Relaxed structures: SrTiO3/AgTaO3 on LaGaO3(001)

Each layer is strained to the substrate's lattice, and an alloy is one ordered cell. In a superlattice, the layers' middles were held while the interfaces relaxed.

Bulk AgTaO3, strained in its (001) plane, started from a⁻a⁻c⁺ tilts (AgTaO3), relaxed in r2SCAN:
{"group": "Pnma", "cell": {"a": 5.509, "b": 7.905, "c": 5.509}, "sites": [["Ag", "4c", 0.0087, 0.75, 0.5006], ["O", "4c", 0.0088, 0.25, 0.0463], ["O", "8d", 0.2101, 0.0234, 0.7098], ["Ta", "4a", 0, 0, 0]]}

A superlattice of the two layers (11 Ag, 72 O, 13 Sr, 11 Ta and 13 Ti atoms), relaxed in r2SCAN:
120
Lattice="5.509 0 0 0 5.509 0 0 0.3742 47.1997" pbc="T T T"
Ta 0.004 0.02 0.067
O 3.977 1.206 0.067
Ti 2.731 2.793 0.062
O 4.271 3.944 0.068
Ag 2.774 0.068 1.915
Ag 0.003 2.796 1.908
O 2.501 2.763 1.971
O 0.267 5.51 1.997
O 4.362 1.666 3.75
O 3.905 4.428 3.751
Ta 2.761 2.851 3.927
Ta 0.013 0.091 3.984
O 1.6 1.22 4.137
O 1.151 3.973 4.139
Ag 2.764 0.107 5.925
O 5.232 0.097 5.933
O 3.02 2.85 5.925
Ag 5.488 2.856 5.923
O 1.161 1.729 7.711
O 1.594 4.484 7.711
Ta 0 0.137 7.903
Ta 2.755 2.891 7.903
O 3.915 1.298 8.094
O 4.348 4.053 8.094
O 0.267 0.171 9.878
Ag 2.74 0.171 9.878
Ag 0.015 2.925 9.878
O 2.487 2.925 9.878
O 4.348 1.798 11.663
O 3.915 4.552 11.663
Ta 0 0.205 11.854
Ta 2.755 2.959 11.854
O 1.594 1.366 12.046
O 1.161 4.121 12.046
Ag 2.769 0.239 13.83
O 5.242 0.239 13.83
O 3.022 2.994 13.83
Ag 5.494 2.994 13.83
O 1.155 1.878 15.646
O 1.599 4.629 15.595
Ta 0.017 0.269 15.803
Ta 2.773 3.027 15.807
O 3.91 1.434 16.008
O 4.361 4.184 15.971
O 0.245 0.26 17.779
Ag 2.748 0.298 17.769
Ag 0.037 3.072 17.789
O 2.511 3.148 17.777
O 4.385 1.977 19.567
O 3.882 4.766 19.695
Ta 0.014 0.331 19.766
Ta 2.773 3.079 19.762
O 1.653 1.488 19.869
O 1.188 4.289 20.013
O 5.367 0.475 21.712
O 2.96 3.07 21.712
Sr 2.762 0.312 21.883
Ag 0.021 3.088 21.927
O 1.386 4.532 23.624
Ti 0.017 0.313 23.718
O 1.385 1.75 23.684
Ti 2.79 3.056 23.724
O 4.113 4.528 23.789
O 4.09 1.722 23.859
Sr 0.015 3.107 25.635
O 0.089 0.341 25.661
Sr 2.763 0.351 25.677
O 2.671 3.164 25.662
Ti 0.009 0.364 27.618
O 1.457 1.67 27.642
O 4.208 1.816 27.561
Ti 2.751 3.123 27.618
O 4.065 4.571 27.597
O 1.307 4.424 27.671
Sr 2.757 0.37 29.572
O 5.485 0.384 29.572
O 2.785 3.116 29.572
Sr 5.504 3.123 29.567
Ti 0 0.375 31.528
O 4.033 1.653 31.529
O 1.278 1.851 31.526
Ti 2.755 3.13 31.528
O 4.231 4.408 31.529
O 1.476 4.606 31.526
O 0.002 0.375 33.487
Sr 2.754 0.375 33.487
Sr 0 3.129 33.487
O 2.752 3.129 33.487
Ti 0 0.375 35.446
O 1.476 1.653 35.447
O 4.231 1.851 35.444
Ti 2.755 3.129 35.446
O 1.278 4.407 35.447
O 4.033 4.606 35.444
Sr 2.755 0.375 37.405
O 5.507 0.375 37.405
Sr 0 3.129 37.405
O 2.756 3.129 37.405
Ti 0.008 0.376 39.35
O 1.282 1.845 39.336
O 1.468 4.603 39.337
O 4.044 1.664 39.387
Ti 2.749 3.13 39.376
O 4.221 4.422 39.388
O 0.071 0.373 41.321
Sr 2.754 0.381 41.314
Sr 0.001 3.136 41.314
O 2.686 3.125 41.314
Ti 5.501 0.393 43.249
O 4.186 1.799 43.2
O 4.081 4.557 43.195
O 1.422 1.699 43.345
Ti 2.761 3.149 43.309
O 1.328 4.457 43.343
Sr 2.754 0.408 45.192
O 2.896 3.114 45.226
Sr 5.503 3.157 45.193
O 5.363 5.859 45.239
O 1.272 1.842 46.987
O 1.497 4.581 46.986
